Relaxed surfaces of Mg3RuO6 (R-3)

Miller indices refer to the conventional cell with roughly a = 8.7 Å, c = 10.2 Å. A slab's termination, or an adsorbate's site, needn't be the most stable one. Unless it was free, the lattice is the bulk crystal's, which may come from another functional.

A (10-10) slab (18 Mg, 36 O and 6 Ru atoms, net moment 11.3 μB), relaxed in RPBE with the first 29 atoms held:
60
Lattice="8.7293 0 0 0 10.3333 0 0 0 22.57" pbc="T T F"
Mg 7.386 5.571 9.73
O 0.64 9.663 9.944
O 0.624 4.629 10.025
O 7.76 7.559 10.134
O 5.272 1.184 10.157
O 7.822 2.26 10.188
O 5.334 6.219 10.211
O 3.741 9.149 10.32
O 3.724 4.115 10.401
Mg 5.708 8.207 10.615
Mg 3.562 2.127 10.927
Mg 2.146 5.571 11.121
O 1.609 7.559 11.243
O 1.531 2.26 11.269
Ru 0 3.444 11.433
Ru 0 8.611 11.433
O 7.198 4.629 11.596
O 7.12 9.663 11.622
Mg 6.583 1.318 11.744
Mg 5.168 4.762 11.938
Mg 3.022 9.015 12.25
O 5.005 2.774 12.464
O 4.988 8.073 12.545
O 3.396 0.67 12.654
O 0.907 4.629 12.677
O 3.458 5.705 12.708
O 0.969 9.663 12.731
O 8.105 2.26 12.84
O 8.089 7.559 12.921
Mg 3.202 2.246 7.401
O 4.901 1.175 7.456
O 3.651 4.2 7.51
O 1.343 2.778 7.655
O 3.085 9.308 7.794
O 7.933 0.813 7.995
Mg 1.72 4.537 8.338
Mg 6.482 2.06 8.61
O 6.168 4.282 8.612
O 5.801 9.199 8.754
Mg 7.735 9.432 8.823
Ru 4.265 10.251 8.762
Ru 4.453 5.066 8.963
O 2.733 6.199 8.998
Mg 0.785 1.437 9.121
O 2.904 1.245 9.17
Mg 2.289 8.169 9.406
Mg 1.187 1.301 12.964
Mg 7.91 5.584 13.439
Mg 6.551 8.677 13.419
O 5.866 5.691 13.706
Ru 4.118 1.896 13.885
Mg 1.037 7.71 14.075
O 2.96 8.052 14.113
Ru 4.421 6.801 14.18
O 2.491 2.645 14.291
Mg 2.097 4.813 14.253
O 0.608 5.982 14.846
O 5.578 7.896 15.035
O 5.155 1.215 15.051
O 3.609 5.791 15.368

A (10-10) slab (18 Mg, 36 O and 6 Ru atoms, net moment 11.7 μB), relaxed in RPBE with the first 37 atoms held:
60
Lattice="8.7293 0 0 0 10.3333 0 0 0 22.57" pbc="T T F"
O 4.901 1.175 6.206
Mg 3.202 2.246 6.151
O 3.651 4.2 6.26
O 1.343 2.778 6.405
O 3.085 9.308 6.544
O 7.933 0.813 6.745
Mg 1.72 4.537 7.088
Mg 6.482 2.06 7.36
O 6.168 4.282 7.362
O 5.801 9.199 7.504
Ru 4.265 10.251 7.512
Mg 7.735 9.432 7.573
Ru 4.453 5.066 7.713
O 2.733 6.199 7.748
O 2.904 1.245 7.92
Mg 0.785 1.437 7.871
Mg 2.289 8.169 8.156
Mg 7.386 5.571 8.48
O 0.64 9.663 8.694
O 0.624 4.629 8.775
O 5.272 1.184 8.907
O 7.822 2.26 8.938
O 7.76 7.559 8.884
O 5.334 6.219 8.961
O 3.741 9.149 9.07
O 3.724 4.115 9.151
Mg 5.708 8.207 9.365
Mg 3.562 2.127 9.677
Mg 2.146 5.571 9.871
O 1.531 2.26 10.019
O 1.609 7.559 9.993
Ru 0 3.444 10.183
Ru 0 8.611 10.183
O 7.198 4.629 10.346
O 7.12 9.663 10.372
Mg 6.583 1.318 10.494
Mg 5.168 4.762 10.688
Mg 3.109 8.887 11.05
O 4.907 7.978 11.237
O 4.983 2.677 11.332
O 0.949 4.614 11.35
O 3.323 0.671 11.555
O 8.109 2.191 11.592
O 3.467 5.566 11.589
Mg 1.152 1.207 11.683
O 8.072 7.535 11.744
O 1.008 9.551 11.667
Mg 6.484 8.588 12.126
Mg 7.919 5.572 12.191
O 5.877 5.645 12.486
Ru 4.052 1.892 12.746
Mg 1.008 7.727 12.87
O 2.971 7.92 12.93
Mg 2.07 4.772 13.018
Ru 4.399 6.673 13.024
O 2.458 2.681 13.137
O 0.611 5.945 13.59
O 5.532 7.868 13.765
O 5.021 1.254 13.99
O 3.659 5.671 14.24

A (10-10) slab with Cl added as an adsorbate (1 Cl, 18 Mg, 36 O and 6 Ru atoms, net moment 10.2 μB), relaxed in RPBE with the first 34 atoms held:
61
Lattice="8.7293 0 0 0 10.3333 0 0 0 22.57" pbc="T T F"
O 3.609 5.791 5.952
O 5.155 1.215 6.269
O 5.578 7.896 6.285
O 0.608 5.982 6.474
O 2.491 2.645 7.029
Mg 2.097 4.813 7.067
Ru 4.421 6.801 7.14
Mg 1.037 7.71 7.245
O 2.96 8.052 7.207
Ru 4.118 1.896 7.435
O 5.866 5.691 7.614
Mg 7.91 5.584 7.881
Mg 6.551 8.677 7.901
Mg 1.187 1.301 8.356
O 8.089 7.559 8.399
O 8.105 2.26 8.48
O 0.907 4.629 8.643
O 3.458 5.705 8.612
O 0.969 9.663 8.589
O 3.396 0.67 8.666
O 4.988 8.073 8.775
O 5.005 2.774 8.856
Mg 3.022 9.015 9.07
Mg 5.168 4.762 9.382
Mg 6.583 1.318 9.576
O 7.198 4.629 9.724
O 7.12 9.663 9.698
Ru 0 3.444 9.888
Ru 0 8.611 9.888
O 1.531 2.26 10.051
O 1.609 7.559 10.077
Mg 2.146 5.571 10.199
Mg 3.562 2.127 10.393
Mg 5.708 8.207 10.705
O 3.817 4.144 10.888
O 3.792 9.135 10.998
O 7.824 2.338 11.135
O 7.649 7.568 11.149
O 5.267 1.213 11.166
O 0.582 4.723 11.341
O 0.683 9.543 11.486
Mg 7.454 5.574 11.595
O 5.457 6.405 11.745
Mg 2.276 8.149 11.952
O 2.902 1.254 12.157
O 2.802 6.171 12.217
Mg 0.82 1.486 12.253
Ru 4.451 5.029 12.38
O 6.096 4.08 12.59
O 5.86 9.302 12.593
Ru 4.303 10.265 12.57
Mg 6.512 1.971 12.689
Mg 7.878 9.102 12.763
Mg 1.483 4.846 13.163
O 7.99 0.693 13.27
O 3.151 9.312 13.526
O 1.386 2.944 13.626
Mg 3.218 2.367 13.85
O 4.896 1.233 13.85
O 3.714 4.394 13.899
Cl 0.028 6.85 13.955

A (10-10) slab with Cl added as an adsorbate (1 Cl, 18 Mg, 36 O and 6 Ru atoms, net moment 9 μB), relaxed in RPBE with the first 37 atoms held:
61
Lattice="8.7293 0 0 0 10.3333 0 0 0 22.57" pbc="T T F"
O 4.901 1.175 6.206
Mg 3.202 2.246 6.151
O 3.651 4.2 6.26
O 1.343 2.778 6.405
O 3.085 9.308 6.544
O 7.933 0.813 6.745
Mg 1.72 4.537 7.088
Mg 6.482 2.06 7.36
O 6.168 4.282 7.362
O 5.801 9.199 7.504
Ru 4.265 10.251 7.512
Mg 7.735 9.432 7.573
Ru 4.453 5.066 7.713
O 2.733 6.199 7.748
O 2.904 1.245 7.92
Mg 0.785 1.437 7.871
Mg 2.289 8.169 8.156
Mg 7.386 5.571 8.48
O 0.64 9.663 8.694
O 0.624 4.629 8.775
O 5.272 1.184 8.907
O 7.822 2.26 8.938
O 7.76 7.559 8.884
O 5.334 6.219 8.961
O 3.741 9.149 9.07
O 3.724 4.115 9.151
Mg 5.708 8.207 9.365
Mg 3.562 2.127 9.677
Mg 2.146 5.571 9.871
O 1.531 2.26 10.019
O 1.609 7.559 9.993
Ru 0 3.444 10.183
Ru 0 8.611 10.183
O 7.198 4.629 10.346
O 7.12 9.663 10.372
Mg 6.583 1.318 10.494
Mg 5.168 4.762 10.688
Mg 3.088 8.863 11.04
O 4.925 2.702 11.321
O 0.916 4.67 11.328
O 4.904 7.979 11.263
O 8.149 2.281 11.565
O 3.465 5.586 11.568
O 1.002 9.57 11.634
Mg 1.152 1.216 11.744
O 7.991 7.638 11.758
O 3.263 0.535 11.904
Mg 7.904 5.661 12.16
Mg 6.403 8.879 12.16
O 5.949 0.529 12.342
O 5.86 5.669 12.478
Ru 4.483 1.564 12.759
Mg 0.935 7.865 12.9
O 2.932 7.9 12.897
Mg 2.037 4.953 13.006
Ru 4.428 6.741 12.989
O 0.558 6.083 13.578
Cl 2.04 2.596 13.674
O 5.545 7.875 13.794
O 3.655 5.762 14.212
O 4.824 1.949 14.357

A (10-10) slab (18 Mg, 36 O and 6 Ru atoms, net moment 11.2 μB), relaxed in RPBE with the first 34 atoms held:
60
Lattice="8.7293 0 0 0 10.3333 0 0 0 22.57" pbc="T T F"
O 3.609 5.791 5.952
O 5.155 1.215 6.269
O 5.578 7.896 6.285
O 0.608 5.982 6.474
O 2.491 2.645 7.029
Mg 2.097 4.813 7.067
Ru 4.421 6.801 7.14
Mg 1.037 7.71 7.245
O 2.96 8.052 7.207
Ru 4.118 1.896 7.435
O 5.866 5.691 7.614
Mg 7.91 5.584 7.881
Mg 6.551 8.677 7.901
Mg 1.187 1.301 8.356
O 8.089 7.559 8.399
O 8.105 2.26 8.48
O 0.907 4.629 8.643
O 3.458 5.705 8.612
O 0.969 9.663 8.589
O 3.396 0.67 8.666
O 4.988 8.073 8.775
O 5.005 2.774 8.856
Mg 3.022 9.015 9.07
Mg 5.168 4.762 9.382
Mg 6.583 1.318 9.576
O 7.198 4.629 9.724
O 7.12 9.663 9.698
Ru 0 3.444 9.888
Ru 0 8.611 9.888
O 1.531 2.26 10.051
O 1.609 7.559 10.077
Mg 2.146 5.571 10.199
Mg 3.562 2.127 10.393
Mg 5.708 8.207 10.705
O 3.708 4.139 10.907
O 3.803 9.16 10.976
O 7.782 2.382 11.122
O 5.284 1.241 11.195
O 5.378 6.268 11.224
O 7.713 7.623 11.335
O 0.565 4.777 11.373
Mg 7.388 5.598 11.467
O 0.729 9.607 11.466
Mg 2.303 8.206 11.899
O 2.91 1.263 12.148
Mg 0.822 1.437 12.209
O 2.767 6.231 12.33
Ru 4.44 5.067 12.355
Mg 7.777 9.406 12.522
O 5.819 9.264 12.595
Ru 4.288 10.274 12.565
Mg 6.474 2.089 12.721
O 6.128 4.245 12.673
Mg 1.67 4.606 13.01
O 7.939 0.846 13.267
O 3.106 9.33 13.518
O 1.349 2.817 13.67
O 3.625 4.238 13.81
O 4.896 1.204 13.882
Mg 3.204 2.272 13.906
